Relaxed structures from a DFT study of CHCH(C)O adsorbed on Mo(111)

They can include metastable forms and reference structures, such as a clean host or a free molecule. Learned potentials proposed many of the starting structures, and made any amorphous part.

A slab (C3H2Mo84O), relaxed in rev-vdW-DF2 with the first 42 atoms held:
90
Lattice="11.7814 0 0 -5.8907 10.203 0 0 0 25" pbc="T T F"
Mo 9.257 0.486 6
Mo 1.683 1.943 6
Mo 5.891 3.401 6
Mo -1.683 4.859 6
Mo 2.525 6.316 6
Mo 6.732 7.774 6
Mo -0.841 9.231 6
Mo 6.732 0.972 6.909
Mo -0.841 2.429 6.909
Mo 3.366 3.887 6.909
Mo 7.574 5.344 6.909
Mo 0 6.802 6.909
Mo 4.208 8.26 6.909
Mo -3.366 9.717 6.909
Mo 0 0 7.818
Mo 4.208 1.458 7.818
Mo 8.415 2.915 7.818
Mo 0.842 4.373 7.818
Mo 5.049 5.83 7.818
Mo -2.525 7.288 7.818
Mo 1.683 8.745 7.818
Mo 9.257 0.486 8.727
Mo 1.683 1.943 8.727
Mo 5.891 3.401 8.727
Mo -1.683 4.859 8.727
Mo 2.525 6.316 8.727
Mo 6.732 7.774 8.727
Mo -0.841 9.231 8.727
Mo 6.732 0.972 9.636
Mo -0.841 2.429 9.636
Mo 3.366 3.887 9.636
Mo 7.574 5.344 9.636
Mo 0 6.802 9.636
Mo 4.208 8.26 9.636
Mo -3.366 9.717 9.636
Mo 0 0 10.545
Mo 4.208 1.458 10.545
Mo 8.415 2.915 10.545
Mo 0.842 4.373 10.545
Mo 5.049 5.83 10.545
Mo -2.525 7.288 10.545
Mo 1.683 8.745 10.545
Mo 2.52 6.324 11.446
Mo 9.261 0.487 11.468
Mo 1.686 1.948 11.456
Mo 5.889 3.409 11.471
Mo -1.686 4.859 11.469
Mo 6.725 7.766 11.468
Mo -0.832 9.221 11.466
Mo 6.728 0.972 12.392
Mo -0.838 2.434 12.406
Mo 3.371 3.872 12.363
Mo 7.564 5.337 12.412
Mo -0.018 6.79 12.398
Mo 4.208 8.255 12.391
Mo -3.361 9.7 12.38
Mo 0.001 0.01 13.287
Mo 4.208 1.447 13.285
Mo 8.417 2.917 13.306
Mo 0.84 4.373 13.309
Mo 5.013 5.825 13.338
Mo -2.531 7.277 13.297
Mo 1.689 8.738 13.306
Mo 1.679 1.918 14.223
Mo 2.492 6.307 14.155
Mo 9.235 0.506 14.257
Mo 5.885 3.4 14.278
Mo -1.692 4.86 14.27
Mo 6.737 7.749 14.259
Mo -0.83 9.2 14.276
Mo 6.715 0.98 15.021
Mo -0.817 2.448 15.043
Mo -3.369 9.704 14.999
Mo 3.347 3.796 15.057
Mo 7.533 5.325 15.054
Mo -0.079 6.765 15.122
Mo 4.289 8.347 15.057
Mo 0.043 0.029 15.764
Mo 4.232 1.369 15.757
Mo 8.412 2.918 15.752
Mo 0.971 4.392 15.83
Mo -2.591 7.294 15.768
Mo 1.698 8.744 15.761
Mo 4.825 5.792 15.862
C 3.018 7.058 16.141
C 3.012 4.794 16.976
O 0.879 6.143 16.964
C 2.399 6.174 17.186
H 3.198 4.237 17.91
H 2.506 6.544 18.222

A slab (C3H2Mo84O), relaxed in rev-vdW-DF2 with the first 42 atoms held:
90
Lattice="11.7814 0 0 -5.8907 10.203 0 0 0 25" pbc="T T F"
Mo 9.257 0.486 6
Mo 1.683 1.943 6
Mo 5.891 3.401 6
Mo -1.683 4.859 6
Mo 2.525 6.316 6
Mo 6.732 7.774 6
Mo -0.841 9.231 6
Mo 6.732 0.972 6.909
Mo -0.841 2.429 6.909
Mo 3.366 3.887 6.909
Mo 7.574 5.344 6.909
Mo 0 6.802 6.909
Mo 4.208 8.26 6.909
Mo -3.366 9.717 6.909
Mo 0 0 7.818
Mo 4.208 1.458 7.818
Mo 8.415 2.915 7.818
Mo 0.842 4.373 7.818
Mo 5.049 5.83 7.818
Mo -2.525 7.288 7.818
Mo 1.683 8.745 7.818
Mo 9.257 0.486 8.727
Mo 1.683 1.943 8.727
Mo 5.891 3.401 8.727
Mo -1.683 4.859 8.727
Mo 2.525 6.316 8.727
Mo 6.732 7.774 8.727
Mo -0.841 9.231 8.727
Mo 6.732 0.972 9.636
Mo -0.841 2.429 9.636
Mo 3.366 3.887 9.636
Mo 7.574 5.344 9.636
Mo 0 6.802 9.636
Mo 4.208 8.26 9.636
Mo -3.366 9.717 9.636
Mo 0 0 10.545
Mo 4.208 1.458 10.545
Mo 8.415 2.915 10.545
Mo 0.842 4.373 10.545
Mo 5.049 5.83 10.545
Mo -2.525 7.288 10.545
Mo 1.683 8.745 10.545
Mo 6.735 7.78 11.446
Mo 9.262 0.486 11.474
Mo 1.68 1.938 11.474
Mo 5.893 3.4 11.462
Mo -1.687 4.85 11.468
Mo 2.517 6.317 11.461
Mo -0.845 9.233 11.456
Mo 6.735 0.978 12.393
Mo -0.844 2.425 12.409
Mo 3.366 3.881 12.397
Mo 7.572 5.334 12.374
Mo -0.004 6.798 12.397
Mo 4.2 8.242 12.386
Mo -3.367 9.706 12.398
Mo 5.051 5.83 13.243
Mo 4.196 1.465 13.293
Mo 8.398 2.932 13.303
Mo 0.842 4.362 13.296
Mo -2.529 7.268 13.278
Mo 1.676 8.746 13.287
Mo 5.881 10.173 13.32
Mo 6.731 7.712 14.224
Mo -0.829 9.243 14.237
Mo 9.267 0.518 14.287
Mo 1.664 1.929 14.293
Mo 5.863 3.448 14.285
Mo -1.685 4.878 14.271
Mo 2.527 6.286 14.26
Mo 6.727 0.985 15.007
Mo -0.847 2.45 15.041
Mo 3.381 3.907 15.033
Mo 0.001 6.811 15.016
Mo 4.094 8.229 15.043
Mo -3.316 9.7 15.019
Mo 7.595 5.33 15.103
Mo 4.206 1.461 15.746
Mo 0.837 4.35 15.742
Mo 8.396 2.881 15.766
Mo -2.533 7.334 15.822
Mo 1.631 8.771 15.755
Mo 5.889 10.101 15.76
Mo 5.025 5.838 15.939
C 5.901 7.951 16.198
C 7.78 6.516 17.061
C 6.484 7.203 17.427
O 5.477 6.163 17.766
H 8.168 5.91 17.907
H 6.554 7.856 18.32
